Relaxed structures: amorphous Si79B21 oxynitride with 20% N

A learned potential made each cell by melting and quenching, and DFT then relaxed it at 0 K.

A cell of the glass, with its volume free (B8N12O50Si28), relaxed in r2SCAN+rVV10:
98
Lattice="11.0985 0 0 0 11.0985 0 0 0 11.0985" pbc="T T T"
Si 8.502 7.313 0.132
O 6.197 9.709 0.23
O 7.581 5.887 0.379
O 10.579 5.095 0.682
N 10.675 2.421 0.813
O 5.376 7.278 0.896
O 1.171 7.052 1.018
Si 5.142 8.861 1.096
Si 5.848 5.732 1.208
O 1.509 10.381 1.478
Si 3.104 10.81 1.515
O 8.501 7.865 1.629
O 8.927 0.323 1.707
Si 10.693 3.889 1.718
Si 9.713 1.755 2.018
N 4.052 9.542 2.017
O 10.527 9.572 2.165
B 0.84 9.535 2.257
B 9.967 10.754 2.336
O 3.047 1.055 2.422
N 5.758 5.067 2.638
N 9.4 3.27 2.717
Si 1.066 7.088 2.657
O 0.785 4.097 2.759
O 10.6 6.772 3.013
O 10.662 0.705 3.055
Si 9.051 7.275 3.067
O 1.394 8.607 3.08
O 2.16 6.114 3.334
O 3.151 3.476 3.499
O 8.153 6.021 3.461
Si 1.98 4.551 3.749
Si 2.968 1.877 3.804
Si 6.787 5.193 3.904
O 8.799 8.474 4.082
Si 9.025 3.432 4.402
O 1.447 1.749 4.463
O 7.449 3.797 4.48
O 4.281 1.41 4.619
Si 11.095 1.028 4.785
N 9.553 1.908 5.057
O 6.948 1.305 5.181
O 9.841 4.627 5.187
O 6.105 5.963 5.173
O 1.646 4.57 5.338
Si 5.444 0.981 5.634
Si 8.598 8.823 5.645
O 8.314 10.395 5.648
N 11.096 10.833 5.705
Si 8.381 0.894 5.847
O 2.863 10.315 5.889
O 5.315 10.469 5.922
B 4.154 9.835 6.165
O 7.331 8.039 6.269
B 9.476 5.151 6.396
O 9.96 8.466 6.442
O 3.148 3.087 6.482
B 2.177 4.046 6.472
Si 6.801 6.514 6.523
B 2.474 9.259 6.752
N 8.141 5.547 6.906
N 3.804 8.636 6.916
Si 10.939 9.724 6.886
O 5.286 1.771 7.041
O 1.28 9.022 7.312
O 8.479 1.13 7.454
Si 4.037 2.495 7.715
O 1.769 4.49 7.69
N 10.161 5.031 7.673
O 5.648 6.636 7.694
B 8.752 5.007 8.12
Si 4.564 7.782 8.153
O 10.184 10.283 8.25
O 3.287 1.388 8.637
Si 0.448 4.764 8.575
Si 9.022 0.218 8.68
O 4.515 3.711 8.692
O 3.325 7.115 9.003
O 5.452 8.878 9.01
N 8.177 4.385 9.224
O 7.698 10.533 9.279
O 0.138 3.455 9.49
N 1.052 6.055 9.586
B 2.535 6.193 9.629
O 9.676 1.22 9.778
Si 6.763 9.35 9.83
O 7.677 8.032 10.072
O 1.225 1.213 10.176
Si 2.827 1.365 10.193
Si 4.145 4.045 10.237
Si 10.961 2.074 10.271
Si 7.104 4.833 10.259
O 3.148 5.282 10.453
O 9.975 7.199 10.638
O 3.41 2.749 10.864
N 5.604 4.631 10.943
Si 0.205 6.351 11.018
O 3.436 0.156 11.063

A cell of the glass, with its volume free (B7N13O51Si30), relaxed in r2SCAN+rVV10:
101
Lattice="10.9738 0 0 0 10.9738 0 0 0 10.9738" pbc="T T T"
O 7.325 9.122 0.023
O 2.916 7.394 0.113
N 7.532 2.199 0.15
O 5.28 10.68 0.542
O 8.31 4.998 0.744
Si 3.694 10.552 0.728
Si 8.394 0.96 0.77
O 3.368 4.778 0.855
O 9.754 8.862 1.029
O 2.986 0.982 1.058
N 10.073 1.258 1.157
Si 7.315 3.426 1.167
Si 6.544 9.869 1.197
O 5.822 3.971 1.271
O 10.692 4.079 1.292
Si 2.614 7.861 1.635
O 1.021 7.835 1.829
O 7.6 10.952 1.813
N 3.334 9.405 1.863
Si 4.396 4.193 1.955
Si 9.375 4.637 2.062
Si 10.781 8.813 2.309
O 5.973 8.888 2.369
Si 10.837 0.908 2.588
Si 2.766 1.608 2.573
O 3.684 2.906 2.594
N 8.27 3.447 2.636
O 0.328 10.326 2.598
O 1.187 1.834 2.787
O 9.614 5.976 2.91
N 3.607 7.25 2.896
Si 4.463 8.738 2.971
O 4.667 5.129 3.232
O 9.733 1.217 3.737
B 3.819 6.079 3.704
O 3.319 0.683 3.752
Si 8.805 2.531 4.006
N 10.464 8.273 3.979
Si 9.641 6.788 4.343
O 4.381 9.431 4.417
O 9.839 3.644 4.562
O 3.23 5.922 4.909
O 8.122 6.896 4.938
O 1.707 9.961 4.915
Si 3.235 10.502 4.876
O 7.693 2.046 5.064
Si 0.408 9.039 5.298
O 10.446 5.905 5.467
N 1.472 3.952 5.566
Si 10.771 4.341 5.666
Si 2.739 4.947 6.093
O 10.372 9.849 6.245
O 3.808 0.128 6.27
O 1.021 7.902 6.254
Si 7.543 6.607 6.448
Si 7.487 1.404 6.562
B 1.137 2.96 6.597
B 5.123 0.029 6.737
O 5.885 1.171 6.675
O 7.37 4.992 6.669
O 6.154 7.36 6.725
O 3.634 8.142 6.664
O 3.864 4.022 6.792
O 8.162 10.932 6.779
O 1.862 1.88 6.902
N 10.784 3.306 7.081
Si 2.237 7.546 7.225
O 5.594 9.847 7.234
O 2.252 5.929 7.297
O 8.711 7.133 7.441
Si 5.058 8.313 7.504
Si 9.49 10.338 7.503
N 8.209 2.533 7.685
B 2.599 1.328 7.893
Si 7.314 3.977 7.955
O 10.216 0.713 8.105
Si 9.871 2.331 8.15
Si 4.254 3.485 8.267
O 5.84 3.481 8.311
O 2.135 0.144 8.417
O 3.633 1.982 8.498
B 8.944 7.792 8.606
O 2.005 8.122 8.742
N 9.297 9.18 8.759
N 4.795 7.994 9.105
O 7.844 4.818 9.215
O 3.75 4.392 9.512
B 1.907 10.668 9.643
Si 3.322 8.168 9.726
N 10.468 2.465 9.789
O 10.324 5.127 9.963
N 8.803 7.281 9.96
Si 8.801 5.641 10.187
O 2.976 9.941 10.287
O 0.794 10.878 10.378
O 9.024 10.967 10.444
Si 10.476 0.895 10.504
O 1.653 3.903 10.451
Si 8.893 8.969 10.537
B 2.927 4.373 10.593
Si 0.066 3.855 10.657

A cell of the glass, with its volume free (B8N12O50Si28), relaxed in r2SCAN+rVV10:
98
Lattice="11.0229 0 0 0 11.0229 0 0 0 11.0229" pbc="T T T"
O 10.305 4.481 0.205
N 4.784 8.386 0.515
O 10.436 8.831 0.541
Si 3.078 8.576 0.606
B 9.678 0.725 0.916
O 2.474 10.055 0.905
O 9.756 2.076 1.121
O 3.737 3.735 1.421
Si 10.324 3.547 1.534
O 5.227 6.23 1.476
B 5.539 7.578 1.519
O 2.572 7.646 1.829
O 9.627 10.879 1.969
Si 10.174 9.326 2.067
Si 4.534 4.97 2.192
N 0.811 3.379 2.327
O 1.27 0.776 2.435
O 6.501 8.112 2.352
Si 1.883 10.323 2.379
Si 2.482 3.824 2.533
O 9.301 4.319 2.532
O 0.626 9.362 2.769
N 3.057 5.345 3.047
N 9.137 8.438 3.063
O 5.637 4.372 3.221
Si 2.3 6.831 3.182
O 3.148 10.132 3.343
Si 1.192 2.037 3.414
O 0.733 6.597 3.474
Si 7.591 7.791 3.561
O 2.668 2.661 3.701
Si 8.851 4.914 3.95
N 7.619 6.079 3.939
O 5.264 6.806 4.222
Si 6.101 5.382 4.417
O 4.808 0.706 4.532
O 2.839 7.64 4.49
O 8.177 3.683 4.75
Si 9.419 9.038 4.679
O 9.907 10.569 4.708
O 0.41 1.685 4.78
Si 3.808 10.494 4.754
O 10.038 5.401 4.909
Si 0.081 6.603 4.956
O 6.902 1.533 5.084
N 7.772 8.722 5.108
Si 4.29 7.683 5.189
O 10.526 8.053 5.33
O 4.701 9.234 5.301
B 5.678 1.077 5.511
Si 10.539 0.667 5.682
Si 7.991 2.476 5.746
O 2.583 10.796 5.746
N 5.515 4.658 5.885
O 9.275 1.608 6.15
O 1.047 6.256 6.16
B 4.279 5.381 6.262
O 3.105 4.756 6.442
N 4.435 6.812 6.622
Si 7.709 8.898 6.822
N 5.428 0.948 6.89
N 0.283 10.851 7.012
O 9.267 9.396 7.111
O 7.495 3.276 7.226
Si 1.845 5.413 7.247
Si 2.034 10.684 7.266
O 7.09 7.533 7.439
Si 5.78 4.021 7.51
O 0.957 4.13 7.735
B 10.412 9.911 7.699
O 6.929 10.005 7.687
O 2.43 9.188 7.828
Si 5.628 6.934 7.879
O 2.794 0.867 8.076
Si 4.319 1.512 8.141
Si 6.435 0.412 8.183
B 10.725 4.067 8.243
O 9.992 2.88 8.283
N 4.663 3.123 8.269
O 6.037 5.419 8.336
O 2.296 6.475 8.374
Si 8.394 2.755 8.629
O 7.764 1.275 8.721
O 10.145 5.211 8.744
Si 2.943 7.928 8.755
N 4.681 7.853 8.989
O 10.726 9.53 8.978
O 5.213 0.566 9.25
O 8.146 3.864 9.789
O 8.383 8.856 10.027
Si 9.273 5.05 10.116
O 2.382 8.161 10.248
O 6.583 7.394 10.335
B 7.912 7.592 10.272
B 5.323 7.977 10.272
Si 9.801 9.608 10.296
O 8.718 6.501 10.493
O 9.639 0.181 10.663

A cell of the glass, with its volume free (B7N13O49Si29), relaxed in r2SCAN+rVV10:
98
Lattice="11.2938 0 0 0 11.2938 0 0 0 11.2938" pbc="T T T"
O 2.746 2.953 0.021
N 4.394 7.482 0.126
Si 6.065 7.739 0.07
Si 7.957 5.353 0.266
Si 3.077 4.466 0.425
O 7.507 3.817 0.652
O 8.283 1.112 0.944
O 10.442 4.385 0.942
N 1.732 7.819 1.01
Si 3.333 8.464 1.08
N 3.725 0.844 1.277
O 4.506 4.553 1.253
O 1.881 5.033 1.369
Si 5.455 0.679 1.46
O 6.479 8.33 1.54
O 8.591 6.04 1.607
B 8.958 1.378 2.032
Si 1.422 6.462 2.011
O 5.95 2.106 2.134
Si 6.985 3.284 2.081
Si 9.989 5.419 2.14
O 11.113 6.521 2.301
O 10.038 0.699 2.4
O 1.814 10.373 2.376
Si 2.632 0.55 2.513
O 1.314 1.555 2.483
N 5.922 10.797 2.493
B 4.915 4.568 2.57
N 4.023 8.618 2.652
Si 5.65 9.222 2.683
O 8.451 2.54 2.854
O 6.309 4.512 2.857
Si 0.028 1.058 3.342
O 9.704 4.685 3.547
N 2.247 6.537 3.482
O 4.1 4.561 3.615
Si 3.138 7.878 3.964
Si 1.716 10.332 4.019
Si 9.484 3.221 4.123
N 2.954 0.251 4.167
O 10.796 2.332 4.162
O 0.285 11.069 4.336
O 6.004 8.819 4.464
Si 3.126 5.447 4.582
O 2.12 8.953 4.711
N 4.119 6.943 5.026
B 3.472 0.324 5.503
O 8.813 3.167 5.563
Si 5.609 7.414 5.586
N 2.46 4.503 5.691
O 6.706 6.243 5.772
Si 5.825 9.904 5.84
O 4.495 10.758 5.828
O 7.034 10.945 5.995
O 11.123 4.072 6.345
O 2.899 1.03 6.5
Si 9.643 3.817 6.854
Si 1.411 4.11 6.852
N 5.797 8.571 6.898
O 6.719 2.175 6.975
O 8.848 5.195 7.116
Si 7.31 5.64 7.189
Si 7.109 0.628 7.287
B 1.976 1.346 7.463
O 1.565 2.629 7.625
O 6.363 4.419 7.647
O 8.649 0.488 7.75
B 6.217 3.092 7.884
O 1.33 5.199 8.071
O 1.477 0.305 8.247
O 9.623 2.867 8.167
O 7.247 6.841 8.258
O 6.053 0.147 8.448
Si 6.036 7.892 8.501
O 4.671 7.044 8.747
Si 9.315 1.447 8.873
O 5.618 2.667 9.034
Si 1.543 5.794 9.519
O 10.54 0.705 9.565
Si 5.414 1.137 9.596
N 2.046 7.474 9.586
Si 0.716 0.042 9.662
O 3.831 0.972 9.83
O 8.154 1.697 9.972
Si 3.656 6.866 9.996
O 6.373 8.605 9.956
O 0.563 9.754 10.088
N 3.06 5.286 10.235
O 9.145 5.23 10.44
O 0.214 5.438 10.371
Si 1.625 8.686 10.719
O 1.475 0.77 10.886
B 10.398 4.977 10.963
N 6.162 0.869 11.121
B 7.541 1.217 11.09
Si 2.942 1.382 11.129
O 6.769 6.296 11.089
O 2.945 9.596 11.205

A cell of the glass, with its volume free (B8N12O50Si28), relaxed in r2SCAN+rVV10:
98
Lattice="10.7846 0 0 0 10.7846 0 0 0 10.7846" pbc="T T T"
N 3.519 7.646 0.191
O 2.932 4.333 0.534
B 9.561 4.608 0.453
B 3.725 3.207 0.557
N 0.15 4.118 0.699
O 10.21 8.165 0.757
Si 9.203 9.439 1.024
O 10.182 10.759 0.958
O 8.45 4.127 1.101
Si 6.056 1.92 1.188
O 4.923 3.138 1.259
O 5.324 0.527 1.541
B 3.638 7.697 1.62
Si 3.86 10.607 1.551
O 7.411 2.036 2.107
N 3.892 9.007 2.203
O 2.822 0.742 2.417
Si 0.533 3.977 2.37
N 8.279 9.214 2.443
Si 8.341 3.326 2.5
O 1.249 5.449 2.6
N 3.57 6.544 2.593
O 6.348 6.941 2.643
O 1.707 2.987 2.876
O 9.905 3.422 3.054
Si 7.698 7.716 3.132
B 2.361 5.981 3.223
O 9.008 6.714 3.223
Si 2.053 1.567 3.572
Si 4.999 6.612 3.581
O 7.424 3.919 3.664
O 0.655 0.876 3.948
Si 3.89 9.166 3.905
Si 8.142 9.916 4.038
O 4.634 10.614 4.08
O 7.227 0.444 4.363
O 2.358 9.228 4.44
O 5.434 5.334 4.502
B 9.21 6.154 4.468
O 2.314 6.014 4.598
N 4.774 7.926 4.649
N 7.408 8.499 4.655
O 9.591 10.082 4.678
Si 6.896 4.761 4.908
O 2.827 1.773 4.983
O 10.442 5.9 4.97
Si 5.776 0.418 5.086
Si 10.662 0.333 5.246
O 8.077 5.853 5.179
O 5.288 1.871 5.627
Si 1.089 6.209 5.649
Si 6.053 8.41 5.679
O 9.828 1.507 5.986
Si 1.846 9.104 5.989
O 1.06 7.721 6.195
Si 3.783 1.978 6.284
O 6.875 3.982 6.321
N 5.723 10.001 6.303
O 0.864 10.353 6.271
B 10.31 2.608 6.619
O 9.513 3.674 6.855
O 1.408 5.221 6.869
O 3.165 9.173 6.894
O 0.841 2.633 6.987
O 6.029 7.465 7.011
O 3.313 3.325 7.057
O 3.814 0.795 7.438
Si 8.078 4.169 7.394
Si 4.423 10.056 7.4
Si 1.819 3.817 7.524
O 8.26 5.7 7.831
O 7.699 9.048 8.052
Si 6.341 8.209 8.439
O 7.786 0.69 8.555
O 7.701 3.357 8.72
N 4.947 9.209 8.849
O 9.648 7.653 9.048
Si 8.48 10.068 9.015
O 1.641 3.986 9.108
O 10.083 10.429 9.079
Si 8.424 6.515 9.192
O 2.235 8.356 9.225
Si 7.891 1.985 9.511
O 6.924 7.13 9.523
Si 3.592 9.044 9.929
O 1.226 1.14 10.155
O 9.399 1.925 10.168
B 2.32 7.354 10.194
Si 10.475 0.687 10.29
N 9.351 5.737 10.404
N 1.269 6.404 10.376
Si 10.462 7.056 10.372
B 2.554 0.99 10.457
O 6.624 1.895 10.479
O 3.336 2.095 10.63
Si 1.51 4.694 10.56
O 8.138 9.649 10.57
N 3.2 10.49 10.742

A cell of the glass, with its volume free (B7N13O49Si29), relaxed in r2SCAN+rVV10:
98
Lattice="11.3243 0 0 0 11.3243 0 0 0 11.3243" pbc="T T T"
Si 5.158 1.246 0.138
O 2.575 3.659 0.146
Si 7.103 3.713 0.134
Si 10.865 0.654 0.315
O 4.55 5.323 0.382
O 7.742 7.2 0.491
O 4.148 7.656 0.463
O 9.304 0.225 0.63
O 5.833 2.721 0.732
N 10.928 2.345 0.75
Si 1.731 9.847 0.836
O 3.058 10.781 0.978
Si 8.446 5.841 1.136
O 0.474 10.87 1.077
Si 3.292 4.679 1.181
N 7.316 4.693 1.419
O 2.395 5.969 1.61
N 4.576 1.079 1.752
Si 3.164 7.421 1.765
O 2.045 8.599 1.853
B 3.453 0.261 2.034
B 11.237 2.667 2.105
Si 5.133 2.627 2.301
O 9.344 6.551 2.305
N 3.892 3.774 2.488
O 0.888 1.954 2.735
O 10.548 3.645 2.773
O 4.164 7.251 3.043
O 2.786 0.316 3.236
O 6.222 2.718 3.449
B 3.348 3.887 3.85
Si 9.627 6.841 3.845
Si 1.904 1.502 3.896
O 0.903 5.223 4.04
O 11.094 7.535 4.127
Si 10.869 4.338 4.205
O 2.722 2.81 4.398
Si 3.815 6.618 4.504
O 3.547 5.017 4.558
O 9.677 5.369 4.587
O 8.533 7.769 4.59
Si 0.94 6.65 4.835
O 2.392 7.333 4.823
Si 6.387 3.072 5.056
O 1.09 0.97 5.19
O 6.478 4.681 5.27
O 7.914 2.514 5.376
O 11.131 3.303 5.395
O 9.819 1.099 5.483
O 4.974 6.847 5.597
N 5.388 10.985 5.604
B 5.197 0.982 5.74
B 8.543 1.434 5.806
Si 11.226 1.79 5.918
N 5.194 2.291 5.897
Si 8.382 7.922 6.207
Si 6.085 5.867 6.297
O 0.626 6.319 6.386
N 7.893 9.525 6.593
O 7.963 0.457 6.679
O 7.311 6.837 6.689
Si 6.52 10.612 6.709
O 9.814 7.725 6.915
B 8.801 10.576 6.908
O 0.063 1.814 7.505
O 10.004 10.646 7.508
Si 11.076 6.947 7.562
O 5.616 5.211 7.681
O 6.04 10.662 8.263
O 0.665 7.997 8.427
O 10.577 5.778 8.571
Si 0.3 2.091 9.072
Si 10.002 10.872 9.146
O 1.856 2.503 9.254
O 3.986 4.226 9.34
Si 5.437 5.02 9.264
O 8.45 6.846 9.45
N 8.411 11.32 9.505
O 10.639 3.261 9.608
Si 6.887 10.541 9.644
O 10.335 9.469 9.837
N 11.099 0.656 9.89
Si 0.265 8.463 9.932
O 6.542 4.055 9.951
Si 9.87 6.173 9.989
N 5.657 6.588 10.046
Si 3.138 3.048 10.06
O 6.931 8.995 10.06
Si 7.177 7.413 10.311
O 4.088 1.731 10.357
O 10.936 7.205 10.705
O 1.511 9.157 10.702
N 6.464 0.322 10.94
Si 8.149 0.882 10.972
N 8.343 2.56 11.085
Si 9.883 3.365 11.061
N 9.563 5.052 11.238
B 4.79 6.585 11.206
